Relaxed surfaces of BaAg2SiTe4 (I-42m)

Miller indices refer to the conventional cell with roughly a = 7.5 Å, c = 8.9 Å. A slab's termination, or an adsorbate's site, needn't be the most stable one. Unless it was free, the lattice is the bulk crystal's, which may come from another functional.

A (001) slab (6 Ag, 3 Ba, 3 Si and 12 Te atoms), relaxed in r2SCAN+rVV10:
24
Lattice="7.5671 0 0 0 7.5671 0 0 0 28.9903" pbc="T T F"
Te 1.431 1.571 8.578
Te 6.137 5.996 8.578
Ag 0 3.784 9.098
Si 0 0 9.918
Ba 3.784 3.784 10.22
Te 6.102 1.428 11.429
Te 1.465 6.139 11.429
Ag 0 3.784 12.065
Ag 3.784 0 12.35
Te 2.298 2.314 13.104
Te 5.269 5.253 13.104
Ba 0 0 14.495
Si 3.784 3.784 14.495
Te 5.269 2.314 15.886
Te 2.298 5.253 15.886
Ag 3.784 0 16.64
Ag 0 3.784 16.926
Te 1.465 1.428 17.561
Te 6.102 6.139 17.561
Ba 3.784 3.784 18.771
Si 0 0 19.072
Ag 0 3.784 19.892
Te 6.137 1.571 20.412
Te 1.431 5.996 20.412

A (100) slab (6 Ag, 3 Ba, 3 Si and 12 Te atoms), relaxed in r2SCAN+rVV10 with the first 8 atoms held:
24
Lattice="7.5671 0 0 0 8.7935 0 0 0 26.3084" pbc="T T F"
Te 5.254 1.404 11.684
Te 2.313 7.39 11.684
Si 3.784 0 13.154
Ag 0 2.198 13.154
Ba 3.784 4.397 13.154
Ag 0 6.595 13.154
Te 2.313 1.404 14.625
Te 5.254 7.39 14.625
Te 6.13 2.877 7.746
Te 1.437 5.916 7.746
Si 0 4.397 9.123
Ba 0 0 9.413
Ag 4.068 2.984 9.552
Ag 3.499 5.81 9.552
Te 1.525 3.024 10.656
Te 6.042 5.77 10.656
Te 6.042 3.024 15.653
Te 1.525 5.77 15.653
Ag 3.499 2.984 16.757
Ag 4.068 5.81 16.757
Ba 0 0 16.896
Si 0 4.397 17.185
Te 1.437 2.877 18.563
Te 6.13 5.916 18.563

A (211) slab (8 Ag, 4 Ba, 4 Si and 16 Te atoms), relaxed in r2SCAN+rVV10 with the first 13 atoms held:
32
Lattice="6.9255 0 0 1.4486 11.5104 0 0 0 27.7532" pbc="T T F"
Ag 3.463 6.218 11.957
Te 7.817 7.456 11.981
Te 6.298 11.348 12.286
Te 5.025 3.894 12.505
Ba 2.791 10.47 12.747
Ag 0.671 3.211 13.537
Te 4.427 7.671 14.217
Si 6.925 7.462 14.326
Ag 4.805 0.203 15.116
Te 2.234 1.44 15.139
Te 0.716 5.333 15.444
Te 7.817 9.389 15.663
Ba 4.134 4.454 15.905
Te 7.048 8.06 7.87
Te 4.939 1.973 8.733
Si 2.391 8 8.701
Te 3.396 5.813 9.027
Te 3.569 10.068 9.192
Ag 0.069 0.351 9.488
Ba 6.855 4.922 9.689
Ag 6.49 9.641 10.088
Si 4.159 1.984 11.1
Te 1.648 2.197 11.129
Ag 4.048 8.308 16.938
Si 1.446 1.29 17.554
Te 5.829 1.499 17.574
Ag 7.274 5.109 18.214
Te 3.506 10.56 18.617
Ba 6.895 9.653 18.843
Te 5.098 6.612 18.948
Te 2.183 3.207 19.033
Ag 4.913 3.774 18.964

A (101) slab (12 Ag, 6 Ba, 6 Si and 24 Te atoms), relaxed in r2SCAN+rVV10 with the first 22 atoms held:
48
Lattice="6.9255 0 0 1.3427 12.676 0 0 0 33.0073" pbc="T T F"
Te 3.243 0.646 12.798
Te 7.377 6.984 12.798
Ba 1.343 3.641 13.636
Ba 5.477 9.979 13.636
Te 4.761 4.173 14.473
Te 1.97 10.511 14.473
Ag 4.805 1.383 15.07
Ag 2.014 7.721 15.07
Te 0.451 1.461 16.305
Te 4.586 7.799 16.305
Si 5.477 5.462 16.504
Si 2.685 11.8 16.504
Te 1.05 5.588 16.703
Te 5.184 11.927 16.703
Ag 2.014 3.204 17.938
Ag 6.148 9.542 17.938
Te 4.586 4.288 18.534
Te 1.794 10.626 18.534
Ba 5.477 0.945 19.372
Ba 2.685 7.283 19.372
Te 1.97 1.477 20.209
Te 6.104 7.815 20.209
Ba 1.433 12.644 8.447
Te 3.505 0.74 8.587
Te 7.374 6.881 8.708
Ag 0.6 4.455 9.993
Ag 4.471 11.116 10.032
Ag 5.308 6.23 10.506
Te 3.316 4.32 10.717
Si 1.303 8.102 10.715
Te 7.272 10.478 10.658
Si 4.106 1.97 10.779
Te 3.777 8.596 10.753
Te 6.629 2.042 10.96
Ag 2.372 11.854 12.002
Ag 6.165 5.062 20.891
Ag 2.915 11.532 21.054
Te 6.11 11.509 22.08
Te 1.928 5.102 22.181
Si 2.791 2.748 22.277
Te 2.426 9.113 22.337
Si 6.828 9.087 22.278
Te 5.287 2.965 22.509
Ag 4.319 6.336 22.782
Ag 6.771 0.525 22.898
Te 1.945 1.515 24.323
Te 5.954 7.959 24.323
Ba 4.036 10.898 24.597

A (101) slab (16 Ag, 8 Ba, 8 Si and 32 Te atoms), relaxed in r2SCAN+rVV10 with the first 22 atoms held:
64
Lattice="6.9255 0 0 1.3427 12.676 0 0 0 38.7431" pbc="T T F"
Te 0.451 1.461 16.305
Te 4.586 7.799 16.305
Si 5.477 5.462 16.504
Si 2.685 11.8 16.504
Te 1.05 5.588 16.703
Te 5.184 11.927 16.703
Ag 2.014 3.204 17.938
Ag 6.148 9.542 17.938
Te 4.586 4.288 18.534
Te 1.794 10.626 18.534
Ba 5.477 0.945 19.372
Ba 2.685 7.283 19.372
Te 1.97 1.477 20.209
Te 6.104 7.815 20.209
Ag 6.148 5.024 20.805
Ag 3.357 11.362 20.805
Te 1.794 5.103 22.04
Te 5.928 11.441 22.04
Si 2.685 2.766 22.239
Si 6.82 9.104 22.239
Te 5.184 2.892 22.438
Te 2.392 9.23 22.438
Ba 0.134 0.036 8.513
Te 3.562 0.831 8.491
Te 7.367 7.011 8.631
Ag 0.567 4.611 9.995
Ag 4.481 11.282 10.103
Ag 5.188 6.326 10.216
Si 4.114 2.087 10.67
Te 3.278 4.424 10.729
Si 1.275 8.206 10.664
Te 3.748 8.709 10.694
Te 7.236 10.573 10.737
Te 6.618 2.192 10.957
Ag 2.392 11.861 12.07
Te 3.251 0.715 12.643
Te 7.329 6.992 12.691
Ba 1.407 3.714 13.728
Ba 5.411 9.921 13.691
Te 4.814 4.223 14.429
Te 1.941 10.476 14.508
Ag 2.016 7.636 14.934
Ag 4.621 1.608 15.341
Ag 6.277 0.477 23.615
Ag 3.42 6.792 23.597
Te 5.915 7.904 24.244
Te 1.841 1.65 24.32
Ba 6.785 4.501 25.076
Ba 4.061 11.014 25.072
Te 3.285 5.172 26.035
Te 7.516 11.495 26.029
Ag 7.007 8.882 26.727
Ag 3.477 2.506 26.859
Te 3.438 8.878 27.84
Te 6.179 2.446 27.988
Te 6.642 6.44 28.003
Si 0.101 0.084 28.087
Si 4.116 6.452 28.06
Te 2.6 0.273 28.225
Ag 1.521 3.904 28.548
Ag 5.455 10.541 28.662
Te 3.29 5.346 30.137
Te 7.517 11.551 30.136
Ba 1.293 8.234 30.297

A (301) slab (10 Ag, 5 Ba, 5 Si and 20 Te atoms), relaxed in r2SCAN+rVV10 with the first 15 atoms held:
40
Lattice="7.5671 0 0 3.7836 13.7222 0 0 0 29.0998" pbc="T T F"
Te 2.313 4.379 12.749
Ag 3.784 12.706 12.731
Te 9.038 8.838 13.152
Ba 3.784 1.097 13.338
Te 5.254 7.078 13.523
Ag 7.567 3.21 13.944
Te 6.096 11.537 13.926
Si 3.784 5.323 14.55
Ag 7.567 7.436 15.156
Te 9.88 12.832 15.174
Te 5.254 3.568 15.576
Ba 3.784 9.549 15.762
Te 1.471 1.808 15.948
Te 2.313 6.267 16.351
Ag 7.567 11.662 16.368
Te 6.218 1.172 7.651
Te 1.429 4.182 8.485
Ba 3.881 12.003 8.923
Si 7.586 2.34 9.408
Ag 4.215 0.887 9.563
Te 6.085 9.597 10.215
Ag 3.448 3.599 10.276
Te 1.597 0.687 10.603
Ba 7.571 6.276 11.106
Te 9.012 12.37 11.128
Te 5.993 3.117 11.239
Ag 4.001 9.106 12.015
Si 7.52 10.561 12.105
Si 7.49 0.133 17.03
Ag 3.661 0.665 17.364
Te 5.996 7.425 17.512
Te 5.372 12.249 18.028
Ba 7.548 4.323 18.054
Te 8.957 10.152 18.37
Te 5.986 1.098 18.751
Si 7.464 8.322 19.359
Ag 3.957 10.261 19.361
Ag 3.703 7.632 20.262
Te 8.854 6.508 20.412
Te 5.799 9.11 21.092

A (301) slab (16 Ag, 8 Ba, 8 Si and 32 Te atoms), relaxed in r2SCAN+rVV10 with the first 13 atoms held:
64
Lattice="7.5671 0 0 3.7836 13.7222 0 0 0 36.3736" pbc="T T F"
Te 2.313 6.267 16.351
Ag 7.567 11.662 16.368
Si 7.567 0.053 16.975
Ag 3.784 2.167 17.581
Te 6.096 7.562 17.598
Te 5.254 12.021 18.001
Ba 7.567 4.28 18.187
Te 9.038 10.261 18.373
Te 6.096 0.997 18.775
Ag 3.784 6.393 18.793
Si 7.567 8.506 19.399
Te 2.313 2.292 20.023
Ag 3.784 10.619 20.005
Te 6.358 1.263 7.582
Te 1.488 4.349 8.425
Ba 4.005 12.095 8.937
Ag 4.26 1.055 9.347
Si 7.677 2.467 9.356
Te 6.241 9.593 9.994
Ag 3.556 3.734 10.133
Te 1.752 0.845 10.498
Ba 7.593 6.338 10.963
Te 9.056 12.534 11.061
Te 6.045 3.229 11.185
Ag 4.208 9.345 11.873
Si 7.654 10.577 11.897
Te 2.316 4.407 12.712
Te 9.246 8.833 12.822
Ag 3.613 12.044 12.8
Ba 3.832 1.17 13.359
Te 5.31 7.167 13.502
Te 6.133 11.494 13.735
Ag 7.764 3.836 14.392
Si 3.789 5.402 14.495
Ag 7.426 6.712 15.22
Te 9.849 12.834 15.159
Te 5.265 3.62 15.494
Ba 3.773 9.561 15.843
Te 1.513 1.776 15.913
Te 9.025 6.711 20.389
Ba 7.556 12.734 20.686
Te 5.273 5.007 20.763
Te 6.119 9.456 21.201
Ag 7.665 1.737 21.599
Si 3.805 3.254 21.815
Ag 7.523 4.715 22.422
Te 9.931 10.834 22.459
Te 5.237 1.443 22.804
Ba 3.763 7.502 23.105
Te 5.404 13.566 23.389
Te 2.367 4.218 23.62
Ag 7.661 9.574 23.69
Si 3.783 11.843 24.314
Te 5.988 5.271 24.809
Ag 7.483 12.252 24.804
Te 5.401 10.17 25.304
Ba 7.535 2.207 25.406
Te 8.974 8.083 25.707
Te 9.846 12.732 26.085
Si 7.523 6.196 26.634
Ag 4 8.172 26.662
Ag 3.87 5.374 26.959
Te 1.412 4.432 27.655
Te 5.778 6.87 28.326

A (323) slab (14 Ag, 7 Ba, 7 Si and 28 Te atoms), relaxed in r2SCAN+rVV10 with the first 22 atoms held:
56
Lattice="11.6012 0 0 0.8648 12.7176 0 0 0 27.3184" pbc="T T F"
Ag 9.935 9.484 11.739
Te 6.245 6.863 11.799
Ba 10.736 0.79 12.166
Te 10.292 6.683 12.154
Te 8.373 11.817 12.25
Te 8.164 3.232 12.462
Ag 0.802 4.814 12.593
Si 2.468 8.837 13.019
Ag 3.269 0.143 13.446
Te 12.046 10.24 13.505
Ba 4.936 4.167 13.872
Te 4.491 10.06 13.86
Te 1.708 2.477 13.957
Te 2.363 6.609 14.168
Ag 6.602 8.191 14.299
Si 8.269 12.214 14.726
Te 5.38 0.899 15.211
Ag 9.07 3.52 15.152
Te 9.427 0.719 15.567
Ba 10.736 7.544 15.579
Te 7.509 5.854 15.663
Te 8.164 9.986 15.875
Te 6.132 0.185 8.449
Si 8.99 11.588 8.692
Te 11.194 12.639 8.65
Te 8.26 4.987 8.795
Te 8.829 9.172 8.954
Ba 11.408 6.579 9.06
Si 2.585 2.004 9.185
Ag 9.697 2.632 9.218
Ag 6.869 2.556 9.763
Te 0.594 3.467 10.107
Ag 1.192 10.904 10.151
Te 4.317 3.399 10.503
Te 2.525 8.438 10.481
Ba 5.781 10.198 10.603
Te 3.297 12.624 10.796
Ag 3.254 5.817 11.15
Si 8.247 5.451 11.286
Ag 1.041 11.315 16.072
Si 1.646 2.787 16.469
Te 11.238 4.227 17.077
Ag 3.162 6.774 17.139
Te 3.702 3.998 17.289
Ba 5.001 10.918 17.391
Te 1.404 0.553 17.655
Ag 5.982 2.076 17.705
Te 1.692 9.068 17.753
Si 7.409 6.209 18.178
Ag 0.487 6.624 18.307
Te 5.405 7.636 18.626
Ag 8.456 10.082 18.685
Ba 9.629 1.509 18.843
Te 9.414 7.507 19.051
Te 7.262 3.966 19.297
Te 7.542 12.545 19.349

A (314) slab (14 Ag, 7 Ba, 7 Si and 28 Te atoms), relaxed in r2SCAN+rVV10 with the first 21 atoms held:
56
Lattice="6.9255 0 0 1.3427 22.4555 0 0 0 26.7275" pbc="T T F"
Te 1.97 18.683 11.274
Ba 1.343 2.056 11.947
Si 5.477 13.283 11.947
Te 0.451 5.501 11.991
Te 1.05 13.355 12.172
Te 4.586 15.594 12.352
Ag 2.014 10.733 12.757
Ag 6.148 21.961 12.757
Te 4.761 2.356 12.893
Ba 5.477 8.183 13.566
Te 4.586 11.629 13.61
Si 2.685 19.411 13.566
Te 5.184 19.482 13.791
Te 1.794 21.722 13.971
Ag 2.014 5.633 14.376
Ag 6.148 16.861 14.376
Te 1.97 8.483 14.512
Si 5.477 3.083 15.185
Ba 2.685 14.311 15.185
Te 1.794 17.757 15.229
Te 1.05 3.155 15.41
Te 0.672 6.175 8.001
Te 7.558 16.056 8.451
Ag 0.581 3.517 8.727
Te 6.831 0.823 8.828
Ba 1.125 12.651 8.925
Te 3.439 3.387 9.119
Si 4.525 1.276 9.483
Ag 5.412 5.294 9.495
Te 4.608 12.477 9.619
Ag 5.274 15.208 9.578
Si 1.389 7.063 10.245
Ag 4.827 9.801 10.237
Te 4.583 21.824 10.29
Ba 5.578 18.447 10.496
Te 3.863 7.323 10.551
Te 0.638 9.473 10.578
Ag 2.258 15.732 10.672
Ag 1.452 21.442 11.006
Te 4.705 5.445 15.598
Ag 6.465 11.388 15.695
Te 6.061 14.591 16.083
Ag 2.039 0.56 16.197
Si 2.7 9.247 16.817
Ag 6.613 6.909 16.934
Te 4.621 1.586 16.993
Ba 6.773 20.539 16.964
Te 5.181 9.326 17.078
Te 1.834 11.554 17.17
Ag 3.286 18.363 17.572
Si 6.963 16.023 17.9
Ba 2.702 4.28 18.056
Te 3.149 21.081 18.081
Te 1.839 7.506 18.466
Te 2.307 15.645 18.513
Te 5.679 17.814 18.87

A (321) slab (12 Ag, 6 Ba, 6 Si and 24 Te atoms), relaxed in r2SCAN+rVV10 with the first 19 atoms held:
48
Lattice="6.9255 0 0 0.1059 17.808 0 0 0 27.933" pbc="T T F"
Ag 3.463 4.019 11.741
Te 5.025 1.635 11.867
Te 0.891 5.233 11.983
Te 3.085 11.528 12.18
Si 5.583 11.303 12.251
Ag 0.671 0.779 12.761
Te 6.298 9.009 12.974
Ba 2.791 8.063 13.272
Ag 4.911 15.347 13.782
Te 6.474 12.963 13.909
Te 2.34 16.561 14.024
Te 4.427 5.048 14.222
Si 6.925 4.823 14.292
Ag 2.12 12.107 14.803
Te 0.716 2.529 15.015
Ba 4.134 1.583 15.313
Ag 6.254 8.867 15.823
Te 0.891 6.483 15.95
Te 3.683 10.081 16.066
Te 4.931 0.651 7.799
Te 0.191 6.592 8.018
Te 3.395 4.025 8.751
Si 2.427 6.246 8.866
Ba 6.87 3.116 9.261
Ag 5.454 13.685 9.486
Te 3.711 8.138 9.718
Te 6.322 11.242 9.806
Si 4.068 0.202 10.015
Te 1.564 0.107 10.131
Ag 1.726 9.891 10.273
Ag 6.639 7.58 10.581
Te 4.948 15.742 10.987
Ba 1.476 14.62 11.325
Si 1.489 16.213 16.399
Te 5.888 16.233 16.443
Ag 4.114 5.068 16.98
Te 2.268 13.868 16.971
Ba 5.616 12.683 17.353
Ag 0.336 1.964 17.721
Ag 4.944 0.417 18.222
Te 2.278 17.779 18.191
Si 2.993 9.372 18.404
Te 0.459 9.705 18.506
Te 5.083 3.17 18.788
Te 3.553 6.966 19.001
Ag 1.906 12.142 19.022
Ba 6.948 6.154 19.139
Te 4.089 10.896 20.074
